Relaxed structures: GaAs0.625Sb0.375/Al0.25Ga0.75As on GaP0.625Sb0.375(001)

Each layer is strained to the substrate's lattice, and an alloy is one quasirandom cell.

Bulk GaAs0.625Sb0.375, strained in its (001) plane (GaAs0.625Sb0.375), relaxed in r2SCAN+rVV10:
{"group": "Pm", "cell": {"a": 8.044, "b": 8.044, "c": 11.879, "beta": 90.0}, "sites": [["As", "1a", 0.2455, 0, 0.9424], ["As", "1a", 0.2462, 0, 0.4332], ["As", "1a", 0.7549, 0, 0.4329], ["As", "1b", 0.2438, 0.5, 0.4329], ["As", "2c", 0.0034, 0.2456, 0.192], ["As", "2c", 0.0059, 0.246, 0.6834], ["As", "2c", 0.4959, 0.2458, 0.1919], ["Ga", "1a", 0.0013, 0, 0.5586], ["Ga", "1a", 0.0113, 0, 0.0705], ["Ga", "1a", 0.4872, 0, 0.0673], ["Ga", "1a", 0.5006, 0, 0.5443], ["Ga", "1b", 0.0002, 0.5, 0.0801], ["Ga", "1b", 0.0124, 0.5, 0.5671], ["Ga", "1b", 0.4849, 0.5, 0.5532], ["Ga", "1b", 0.4997, 0.5, 0.0762], ["Ga", "2c", 0.2395, 0.2368, 0.8151], ["Ga", "2c", 0.2478, 0.2492, 0.3145], ["Ga", "2c", 0.7513, 0.2376, 0.3065], ["Ga", "2c", 0.7627, 0.2502, 0.805], ["Sb", "1a", 0.7529, 0, 0.9407], ["Sb", "1b", 0.2463, 0.5, 0.942], ["Sb", "1b", 0.7532, 0.5, 0.434], ["Sb", "1b", 0.7539, 0.5, 0.9416], ["Sb", "2c", 0.4964, 0.2457, 0.6832]]}

Bulk Al0.25Ga0.75As, strained in its (001) plane (4 Al, 16 As and 12 Ga atoms), relaxed in r2SCAN+rVV10:
32
Lattice="8.0441 0 0 0 8.0441 0 0 0 11.246" pbc="T T T"
Al 0 0.001 0.703
Ga 4.025 0 0.703
Ga 4.024 4.022 0.702
Ga 8.043 4.022 0.7
As 2.01 0 2.109
As 2.011 4.022 2.11
As 6.033 4.023 2.111
As 6.035 8.043 2.11
Al 2.012 2.01 3.512
Ga 6.031 2.011 3.518
Al 2.013 6.034 3.512
Ga 6.031 6.033 3.518
As 0.001 2.011 4.919
As 4.02 2.012 4.921
As 0.001 6.033 4.918
As 4.021 6.032 4.919
Ga 4.025 4.024 6.327
Ga 8.041 4.024 6.327
Ga 4.025 8.042 6.327
Ga 8.041 8.042 6.327
As 2.011 0.001 7.732
As 6.033 0 7.735
As 2.012 4.021 7.731
As 6.032 4.022 7.733
Al 2.01 2.013 9.137
Ga 6.033 2.012 9.138
Ga 2.011 6.031 9.134
Ga 6.034 6.031 9.136
As 0 2.01 10.542
As 4.022 2.011 10.541
As 4.023 6.033 10.542
As 8.043 6.035 10.543

A superlattice of the two layers (7 Al, 41 As, 41 Ga and 7 Sb atoms), relaxed in r2SCAN:
96
Lattice="8.0441 0 0 0 8.0441 0 0 0 34.6932" pbc="T T T"
Ga 8.041 0.02 0.782
Ga 8.041 3.997 0.819
Ga 4.026 8.043 0.813
Ga 4.026 4.022 0.854
As 1.996 0.014 2.204
As 6.049 0.014 2.207
As 1.996 4.006 2.258
As 6.049 4.006 2.262
Ga 1.938 6.058 3.614
Ga 6.107 6.058 3.616
Ga 2.007 1.983 3.679
Ga 6.038 1.983 3.681
As 0.001 1.974 5.101
As 4.022 1.953 5.103
As 0.001 6.08 5.096
Sb 4.022 6.064 5.159
Ga 0 4.028 6.428
Ga 4.022 3.888 6.549
Ga 0 0.01 6.606
Ga 4.022 0.108 6.724
As 1.975 0.053 8.103
As 6.069 0.053 8.103
Sb 1.972 3.992 8.098
Sb 6.072 3.993 8.098
Ga 2.012 6.14 9.553
Ga 6.031 6.141 9.553
Ga 1.903 1.928 9.678
Ga 6.141 1.928 9.678
As 0 1.963 11.196
Sb 4.022 1.974 11.195
Sb 0 6.061 11.175
Sb 4.022 6.073 11.188
Ga 0 0.088 12.744
Ga 0 3.914 12.669
Ga 4.022 4.02 12.782
Ga 4.022 0.002 12.86
As 1.972 0.032 14.207
As 6.071 0.032 14.206
As 1.974 3.984 14.154
As 6.07 3.984 14.153
Ga 1.897 6.018 15.54
Ga 6.147 6.018 15.538
Ga 2.006 2.021 15.657
Ga 6.037 2.021 15.657
Sb 4.023 6.022 17.025
As 4.022 2.016 17.08
As 8.042 2.017 17.079
As 8.043 6.027 17.071
Al 0 0.004 18.489
Ga 8.042 4.019 18.5
Ga 4.023 0.071 18.557
Ga 4.021 3.946 18.569
As 1.991 0.012 19.941
As 6.05 0.015 19.94
As 1.993 4.008 19.952
As 6.047 4.005 19.95
Al 2.011 6.035 21.343
Ga 6.031 6.034 21.346
Al 1.993 2.007 21.368
Ga 6.051 2.008 21.381
As 0.004 2.009 22.799
As 4.019 2.011 22.765
As 0.001 6.034 22.762
As 4.02 6.033 22.759
Ga 4.024 4.024 24.18
Ga 8.041 4.03 24.192
Ga 4.024 8.042 24.181
Ga 8.041 8.034 24.194
As 2.013 -0.001 25.602
As 2.014 4.022 25.601
As 6.03 4.024 25.602
As 6.03 8.041 25.603
Al 2.01 2.012 27.015
Ga 6.032 2.011 27.016
Ga 2.012 6.032 27.013
Ga 6.032 6.031 27.016
As 0.001 2.006 28.432
As 4.021 2.009 28.43
As -0.001 6.037 28.433
As 4.023 6.033 28.428
Ga 4.025 4.024 29.841
Ga 8.043 4.022 29.842
Ga 4.026 8.04 29.848
Al 0.001 0 29.855
As 2.015 4.024 31.26
As 6.031 4.026 31.26
As 2.014 8.039 31.27
As 6.032 8.038 31.27
Al 2.025 2.015 32.667
Ga 6.022 2.015 32.674
Al 2.014 6.027 32.683
Ga 6.032 6.026 32.692
As 0.004 2.019 34.06
As 4.021 2.021 34.105
As 0.004 6.022 34.102
As 4.02 6.021 34.108
